Relaxed surfaces of GdKCs2H6 (Fm-3m)

Miller indices refer to the conventional cell with roughly a = 9.7 Å. A slab's termination, or an adsorbate's site, needn't be the most stable one. Unless it was free, the lattice is the bulk crystal's, which may come from another functional.

A (110) slab (6 Cs, 3 Gd, 18 H and 3 K atoms, net moment 21 μB), relaxed in r2SCAN:
30
Lattice="6.8607 0 0 0 9.7025 0 0 0 26.3608" pbc="T T F"
H 1.839 0 8.538
H 5.022 0 8.538
Gd 0 0 9.633
H 0 2.239 9.834
H 0 7.463 9.834
Cs 3.43 2.124 9.87
K 0 4.851 9.925
Cs 3.43 7.578 9.87
H 1.447 0 11.366
H 5.413 0 11.366
H 1.916 4.851 11.576
H 4.945 4.851 11.576
K 3.43 0 13.18
Cs 0 2.265 13.18
H 3.43 2.64 13.18
Gd 3.43 4.851 13.18
H 3.43 7.063 13.18
Cs 0 7.437 13.18
H 1.916 4.851 14.785
H 4.945 4.851 14.785
H 1.447 0 14.995
H 5.413 0 14.995
K 0 4.851 16.436
Cs 3.43 2.124 16.491
H 0 2.239 16.526
H 0 7.463 16.526
Cs 3.43 7.578 16.491
Gd 0 0 16.728
H 1.839 0 17.823
H 5.022 0 17.823

A (100) slab (6 Cs, 3 Gd, 18 H and 3 K atoms, net moment 21 μB), relaxed in r2SCAN:
30
Lattice="6.8607 0 0 0 6.8607 0 0 0 30.9338" pbc="T T F"
H 3.43 3.43 8.326
Cs 3.43 0 8.539
Gd 3.43 3.43 10.528
H 1.963 1.762 10.658
H 4.898 1.762 10.658
H 1.963 5.099 10.658
H 4.898 5.099 10.658
K 0 0 10.761
H 3.43 3.43 12.761
Cs 0 3.43 13.022
Cs 3.43 0 13.061
H 0 0 13.274
Gd 0 0 15.467
H 1.551 1.569 15.467
H 5.31 1.569 15.467
K 3.43 3.43 15.467
H 1.551 5.292 15.467
H 5.31 5.292 15.467
H 0 0 17.66
Cs 3.43 0 17.873
Cs 0 3.43 17.912
H 3.43 3.43 18.173
K 0 0 20.173
H 1.963 1.762 20.276
H 4.898 1.762 20.276
H 1.963 5.099 20.276
H 4.898 5.099 20.276
Gd 3.43 3.43 20.406
Cs 3.43 0 22.395
H 3.43 3.43 22.607

A (111) slab (8 Cs, 4 Gd, 24 H and 4 K atoms, net moment 28 μB), relaxed in r2SCAN with the first 18 atoms held:
40
Lattice="6.8607 0 0 0 11.8831 0 0 0 27.5835" pbc="T T F"
H 1.56 0.901 12.265
H 5.301 0.901 12.265
H 3.43 4.14 12.265
H 1.87 6.842 12.265
H 4.99 6.842 12.265
H 0 10.082 12.265
Cs 0 3.961 12.391
Cs 3.43 9.903 12.391
K 3.43 1.981 13.792
K 0 7.922 13.792
Cs 0 0 15.192
Cs 3.43 5.942 15.192
H 1.56 3.06 15.319
H 5.301 3.06 15.319
H 0 5.762 15.319
H 1.87 9.002 15.319
H 4.99 9.002 15.319
H 3.43 11.704 15.319
K 0 3.976 8.425
H 0 1.856 9.719
H 1.839 4.98 9.718
H 5.021 4.98 9.718
H 3.43 7.803 9.835
Cs 0 8.195 9.815
Cs 3.43 1.645 9.906
H 1.635 10.978 9.878
H 5.226 10.978 9.878
Gd 3.43 5.949 10.938
Gd 0 11.881 10.973
Gd 0 3.953 16.645
Gd 3.43 9.905 16.611
H 0 2.099 17.748
Cs 0 8.258 17.677
H 1.795 10.807 17.705
H 5.065 10.807 17.705
Cs 3.43 1.708 17.769
H 1.591 4.923 17.865
H 5.27 4.923 17.865
H 3.43 8.047 17.865
K 3.43 5.927 19.158

A (210) slab (10 Cs, 5 Gd, 30 H and 5 K atoms, net moment 35 μB), relaxed in r2SCAN with the first 20 atoms held:
50
Lattice="9.7025 0 0 -4.8513 10.8477 0 0 0 28.0182" pbc="T T F"
H 0 4.143 12.333
Cs -2.426 9.763 12.431
Cs 2.426 9.763 12.431
H 4.851 4.535 12.529
H 0 1.183 13.32
H -2.645 6.509 13.516
K 0 6.509 13.516
H 2.645 6.509 13.516
Gd 4.851 6.509 13.516
H 4.851 0.987 13.712
H 4.851 8.482 14.502
Cs 2.426 3.254 14.601
Cs 7.277 3.254 14.601
H 0 8.874 14.699
H 4.851 5.522 15.489
K 0 0 15.685
H 2.645 0 15.685
Gd 4.851 0 15.685
H 7.058 0 15.685
H 0 5.326 15.882
H -2.124 8.773 8.731
H 2.124 8.773 8.731
H 0 6.598 8.958
K 4.851 8.952 9.082
Gd 0 8.668 9.27
H 0 3.412 9.569
Cs -2.18 5.344 10.418
Cs 2.18 5.344 10.418
H 0 10.398 10.565
H 0 0.021 10.66
H 0 7.825 11.198
Gd 0 2.116 11.298
K 4.851 2.05 11.399
H 4.851 7.403 11.423
H 2.208 2.293 11.504
H 7.494 2.293 11.504
H 0 2.496 16.701
H 4.851 1.945 16.769
Cs -2.29 7.66 16.804
Cs 2.29 7.66 16.804
K 4.851 4.324 17.744
H 0 9.964 17.697
H 2.242 4.23 17.819
H 7.461 4.23 17.819
Gd 0 4.372 17.93
H 4.851 9.656 18.093
H 0 6.464 18.484
Cs 2.184 0.963 18.666
Cs 7.519 0.963 18.666
H 0 2.859 19.523
